Relaxed surfaces of Zr3C4TaTc4 (Pma2)

Miller indices refer to the conventional cell with roughly a = 4.5 Å, b = 4.6 Å, c = 15.2 Å. A slab's termination, or an adsorbate's site, needn't be the most stable one. Unless it was free, the lattice is the bulk crystal's, which may come from another functional.

A (001) slab (8 C, 2 Ta, 8 Tc and 6 Zr atoms), relaxed in r2SCAN with the first 8 atoms held:
24
Lattice="4.556 0 0 0 4.594 0 0 0 27.824" pbc="T T F"
Tc 1.139 1.293 12.479
Tc 3.417 3.301 12.479
Tc 3.417 1.047 13.727
Tc 1.139 3.547 13.727
Zr 1.139 1.153 15.727
Zr 3.417 3.441 15.727
C 3.417 1.143 15.825
C 1.139 3.451 15.825
C 1.139 1.153 7.495
C 3.417 3.441 7.495
Zr 3.417 1.133 7.644
Zr 1.139 3.461 7.644
Tc 1.139 1.313 9.599
Tc 3.417 3.281 9.599
Tc 3.417 0.967 10.785
Tc 1.139 3.627 10.785
C 1.139 1.148 18.024
Ta 3.417 1.15 17.974
Ta 1.139 3.444 17.974
C 3.417 3.446 18.024
Zr 1.139 1.147 20.225
C 3.417 1.149 20.245
C 1.139 3.445 20.245
Zr 3.417 3.447 20.225

A (001) slab (8 C, 2 Ta, 8 Tc and 6 Zr atoms), relaxed in r2SCAN with the first 8 atoms held:
24
Lattice="4.556 0 0 0 4.594 0 0 0 27.903" pbc="T T F"
Tc 1.139 1.289 11.952
Tc 3.417 3.305 11.952
Tc 3.417 0.975 13.175
Tc 1.139 3.619 13.175
Tc 1.139 1.293 14.867
Tc 3.417 3.301 14.867
Tc 3.417 1.047 16.114
Tc 1.139 3.547 16.114
C 3.417 1.146 7.547
C 1.139 3.448 7.547
Zr 1.139 1.15 7.616
Zr 3.417 3.444 7.616
Zr 3.417 1.139 9.923
C 1.139 1.157 9.875
C 3.417 3.437 9.875
Zr 1.139 3.455 9.923
Zr 1.139 1.155 18.054
Zr 3.417 3.439 18.054
C 3.417 1.144 18.238
C 1.139 3.45 18.238
Ta 3.417 1.143 20.256
Ta 1.139 3.451 20.256
C 1.139 1.145 20.425
C 3.417 3.449 20.425
